Relaxed surfaces of Ti4SiN3 (P63/mmc)

Miller indices refer to the conventional cell with roughly a = 3.0 Å, c = 22.4 Å. A slab's termination, or an adsorbate's site, needn't be the most stable one. Unless it was free, the lattice is the bulk crystal's, which may come from another functional.

A (10-10) slab (24 N, 8 Si and 32 Ti atoms), relaxed in PBEsol:
64
Lattice="2.9689 0 0 0 22.394 0 0 0 29.2696" pbc="T T F"
Si 0 16.796 7.552
Ti 1.484 14.817 8.423
Ti 1.484 18.774 8.423
N 0 13.621 9.081
N 0 19.97 9.081
Si 1.484 16.796 10.007
Ti 1.484 12.535 10.081
Ti 1.484 21.056 10.081
N 0 11.243 10.783
N 0 22.348 10.783
Ti 0 14.82 10.888
Ti 0 18.771 10.888
Ti 1.484 1.081 11.725
Ti 1.484 10.116 11.725
N 1.484 13.676 11.723
N 1.484 19.915 11.723
N 0 2.397 12.368
N 0 8.8 12.368
Ti 0 12.508 12.584
Si 0 16.796 12.597
Ti 0 21.083 12.584
Ti 1.484 3.502 13.228
Ti 1.484 7.695 13.228
N 1.484 11.217 13.347
N 1.484 22.374 13.347
Ti 1.484 14.827 13.441
Ti 1.484 18.764 13.441
Si 0 5.599 13.924
Ti 0 1.214 14.208
Ti 0 9.983 14.208
N 0 13.684 14.323
N 0 19.907 14.323
N 1.484 2.487 14.947
N 1.484 8.71 14.947
Ti 1.484 12.411 15.062
Ti 1.484 21.18 15.062
Si 1.484 16.796 15.346
Ti 0 3.63 15.829
Ti 0 7.567 15.829
N 0 0.02 15.923
N 0 11.177 15.923
Ti 0 14.699 16.042
Ti 0 18.892 16.042
Ti 1.484 1.311 16.686
Si 1.484 5.599 16.672
Ti 1.484 9.886 16.686
N 1.484 13.594 16.902
N 1.484 19.997 16.902
N 0 2.479 17.546
N 0 8.718 17.546
Ti 0 12.278 17.545
Ti 0 21.313 17.545
Ti 1.484 3.623 18.382
Ti 1.484 7.574 18.382
N 1.484 0.046 18.487
N 1.484 11.151 18.487
Ti 0 1.338 19.189
Ti 0 9.859 19.189
Si 0 5.599 19.262
N 1.484 2.424 20.188
N 1.484 8.773 20.188
Ti 0 3.62 20.846
Ti 0 7.577 20.846
Si 1.484 5.599 21.717

A (10-11) slab (24 N, 8 Si and 32 Ti atoms), relaxed in PBEsol with the first 37 atoms held:
64
Lattice="2.9689 0 0 1.4844 22.5412 0 0 0 29.3702" pbc="T T F"
N 2.969 10.537 11.59
Ti 1.484 20.532 11.875
Ti 2.969 14.096 11.999
N 2.969 1.639 12.294
Ti 1.484 9.213 12.301
Ti 2.969 18.103 12.459
N 1.484 12.861 12.719
N 2.969 21.661 12.867
N 2.969 7.92 13.015
Ti 1.484 2.678 13.276
Ti 2.969 11.569 13.434
N 1.484 19.142 13.441
Ti 1.484 6.686 13.736
Ti 2.969 0.249 13.859
Si 2.969 15.904 13.932
N 1.484 10.244 14.144
Si 2.969 4.584 14.357
Ti 2.969 20.239 14.429
Ti 1.484 13.802 14.553
N 1.484 1.346 14.848
Ti 2.969 8.92 14.855
Ti 1.484 17.81 15.013
N 2.969 12.568 15.274
N 1.484 21.368 15.422
N 1.484 7.627 15.569
Ti 2.969 2.385 15.83
Ti 1.484 11.275 15.988
N 2.969 18.849 15.995
Ti 2.969 6.393 16.29
Ti 2.969 22.497 16.414
Si 1.484 15.611 16.486
N 2.969 9.951 16.699
Si 1.484 4.291 16.912
Ti 1.484 19.946 16.984
Ti 2.969 13.509 17.107
N 2.969 1.053 17.402
Ti 1.484 8.626 17.409
Ti 2.969 18.733 7.559
N 1.484 19.789 8.315
Si 2.969 16.44 8.62
Ti 2.969 20.794 9.439
Ti 1.484 14.386 9.59
Ti 1.484 18.362 9.943
N 2.969 13.107 10.085
N 1.484 22.004 10.303
N 2.969 19.435 10.903
Ti 1.484 11.906 10.972
Ti 1.484 0.444 11.397
Si 1.484 16.205 11.359
N 1.484 12.319 17.891
N 2.969 21 18.03
N 2.969 7.36 18.123
Ti 1.484 2.096 18.345
Ti 2.969 10.934 18.431
Ti 1.484 6.113 18.801
Ti 1.484 22.237 18.875
N 1.484 9.705 19.281
Si 2.969 4.009 19.417
Ti 2.969 8.332 19.86
N 1.484 0.692 19.988
N 1.484 7.113 20.722
Ti 2.969 1.829 20.762
Ti 2.969 5.829 21.216
Si 1.484 3.734 21.823

A (10-12) slab (30 N, 10 Si and 40 Ti atoms), relaxed in PBEsol:
80
Lattice="2.9689 0 0 0 22.9769 0 0 0 31.3385" pbc="T T F"
Ti 0 18.225 7.565
Si 0 15.874 8.359
N 1.484 19.154 8.451
Ti 1.484 13.816 9.218
N 0 12.507 9.571
Ti 0 20.028 9.679
Ti 1.484 17.582 9.952
Ti 1.484 11.201 10.286
N 1.484 21.124 10.628
N 0 9.778 10.667
N 0 18.548 11.016
Si 1.484 15.365 11.199
Ti 1.484 8.464 11.335
Ti 0 13.244 11.613
N 0 7.03 11.68
Ti 0 22.02 11.776
N 1.484 11.94 12.147
Ti 1.484 19.53 12.102
Ti 1.484 5.792 12.329
Ti 0 17.112 12.488
Si 0 3.558 12.646
N 1.484 0.175 12.688
Ti 0 10.595 12.687
N 1.484 9.197 13.189
N 0 20.596 13.158
N 1.484 18.031 13.563
Ti 0 1.121 13.703
Ti 0 7.797 13.714
Si 0 14.812 13.705
Ti 1.484 12.685 14.083
N 1.484 6.448 14.245
Ti 1.484 21.664 14.247
N 0 11.37 14.62
Ti 0 19.059 14.61
Ti 0 5.155 14.809
Si 1.484 2.985 14.984
Ti 1.484 16.567 15.024
Ti 1.484 9.997 15.15
N 0 22.688 15.267
N 0 8.611 15.669
N 1.484 20.1 15.669
N 0 17.512 16.072
Ti 1.484 7.226 16.189
Ti 1.484 0.655 16.315
Si 1.484 14.238 16.354
Ti 0 12.067 16.53
N 0 5.852 16.719
Ti 0 21.14 16.728
N 1.484 10.775 17.093
Ti 1.484 18.536 17.092
Ti 1.484 4.538 17.255
Si 0 2.41 17.634
Ti 0 9.425 17.624
Ti 0 16.102 17.635
N 1.484 22.168 17.775
N 1.484 8.025 18.15
N 0 19.603 18.18
Ti 0 6.628 18.651
Si 0 13.665 18.693
N 1.484 17.047 18.651
Ti 0 0.111 18.851
Ti 1.484 11.431 19.01
N 1.484 5.283 19.191
Ti 1.484 20.67 19.236
Ti 0 18.179 19.562
Ti 0 3.979 19.725
N 0 10.193 19.659
Ti 1.484 8.759 20.004
Si 1.484 1.858 20.139
N 0 21.652 20.322
N 0 7.444 20.672
N 1.484 19.076 20.711
Ti 1.484 6.021 21.053
Ti 1.484 22.618 21.387
Ti 0 20.172 21.659
N 0 4.715 21.768
Ti 1.484 3.407 22.12
N 1.484 21.046 22.888
Si 0 1.349 22.979
Ti 0 21.975 23.774

A (20-23) slab (54 N, 18 Si and 72 Ti atoms), relaxed in PBEsol with the first 86 atoms held:
144
Lattice="2.9689 0 0 1.4844 45.4474 0 0 0 29.7717" pbc="T T F"
Ti 2.969 22.704 11.546
Ti 2.969 13.691 11.733
Ti 1.484 8.8 11.76
Ti 1.484 29.138 11.784
Ti 2.969 34.03 11.757
N 2.969 44.138 11.759
Ti 1.484 20.125 11.971
N 1.484 41.591 12.19
Si 2.969 27.005 12.286
Ti 1.484 2.221 12.366
N 2.969 7.469 12.401
N 1.484 12.418 12.383
Ti 2.969 17.667 12.418
N 1.484 32.667 12.392
Si 2.969 38.33 12.498
N 1.484 23.744 12.595
Ti 1.484 45.21 12.813
Ti 2.969 11.088 13.024
N 2.969 21.196 13.025
Ti 2.969 31.305 13.027
Ti 1.484 36.197 13
Ti 1.484 6.196 13.051
Ti 2.969 42.631 13.238
N 1.484 18.649 13.456
Si 2.969 4.063 13.553
Ti 2.969 24.726 13.633
N 1.484 9.725 13.659
N 1.484 29.974 13.668
N 2.969 34.924 13.65
Ti 1.484 40.172 13.685
Si 2.969 15.388 13.765
N 1.484 0.802 13.861
Ti 1.484 22.268 14.08
Ti 2.969 8.363 14.294
Ti 1.484 13.255 14.267
Ti 2.969 28.701 14.318
Ti 1.484 33.593 14.291
N 1.484 43.702 14.292
Ti 2.969 19.689 14.505
N 2.969 41.154 14.723
Si 1.484 26.568 14.82
Ti 2.969 1.784 14.9
N 1.484 7.033 14.934
N 2.969 11.982 14.917
N 2.969 32.231 14.926
Ti 1.484 17.23 14.951
Si 1.484 37.894 15.031
N 2.969 23.308 15.128
Ti 2.969 44.773 15.347
Ti 2.969 35.761 15.534
Ti 2.969 5.759 15.585
Ti 1.484 10.651 15.558
N 1.484 20.76 15.559
Ti 1.484 30.869 15.561
Ti 1.484 42.194 15.772
N 2.969 18.213 15.99
Si 1.484 3.626 16.087
N 2.969 9.289 16.193
Ti 1.484 24.29 16.167
N 2.969 29.538 16.201
N 1.484 34.488 16.184
Ti 2.969 39.736 16.218
Si 1.484 14.952 16.298
N 2.969 0.366 16.395
Ti 2.969 21.831 16.613
Ti 1.484 7.927 16.828
Ti 2.969 12.819 16.801
Ti 2.969 33.157 16.825
N 2.969 43.266 16.826
Ti 1.484 28.265 16.852
Ti 1.484 19.252 17.039
N 1.484 40.718 17.257
Ti 1.484 1.348 17.434
Si 2.969 26.132 17.354
N 2.969 6.596 17.468
N 1.484 11.546 17.451
Ti 2.969 16.794 17.485
N 1.484 31.795 17.46
Si 2.969 37.457 17.565
N 1.484 22.871 17.662
Ti 1.484 44.337 17.88
Ti 1.484 5.323 18.119
Ti 2.969 10.215 18.092
N 2.969 20.324 18.093
Ti 2.969 30.432 18.095
Ti 1.484 35.324 18.068
Ti 2.969 18.552 7.561
Si 2.969 39.16 7.621
Ti 1.484 37.032 8.106
N 1.484 19.568 8.372
Si 2.969 16.209 8.488
N 2.969 35.728 8.533
Ti 1.484 41.01 8.792
Ti 1.484 14.104 9.349
Ti 1.484 34.464 9.328
Ti 2.969 20.517 9.55
N 2.969 42.096 9.625
N 2.969 12.799 9.774
N 2.969 33.061 9.828
Ti 1.484 18.063 9.923
Si 1.484 38.754 9.996
N 2.969 24.277 10.296
N 1.484 21.598 10.52
Ti 2.969 36.625 10.511
Ti 1.484 11.536 10.58
Ti 1.484 31.78 10.606
Ti 1.484 43.028 10.798
N 2.969 19.082 10.937
N 2.969 10.102 11.047
Ti 1.484 25.102 11.088
N 2.969 30.371 11.066
N 1.484 35.339 11.115
Si 1.484 15.834 11.206
Ti 2.969 40.595 11.185
N 2.969 1.381 11.591
Ti 2.969 41.818 18.187
N 1.484 17.696 18.569
Si 2.969 3.158 18.686
Ti 2.969 23.849 18.688
N 1.484 29.12 18.736
N 1.484 8.923 18.805
N 2.969 34.1 18.793
N 2.969 45.37 18.959
Ti 1.484 21.411 19.143
Ti 1.484 32.687 19.245
Ti 2.969 7.502 19.26
Ti 2.969 27.834 19.346
N 1.484 42.761 19.386
Ti 2.969 18.866 19.454
Si 1.484 25.672 19.931
Ti 2.969 0.917 19.994
N 2.969 31.411 20.022
N 1.484 6.252 20.07
N 2.969 22.435 20.223
Ti 2.969 43.809 20.2
Ti 2.969 4.959 20.516
Ti 1.484 30.014 20.516
N 1.484 19.823 20.648
Si 1.484 2.844 21.025
Ti 1.484 23.436 21.251
N 2.969 28.759 21.319
Ti 2.969 20.876 21.461
Ti 1.484 27.47 21.759
Si 2.969 25.36 22.281
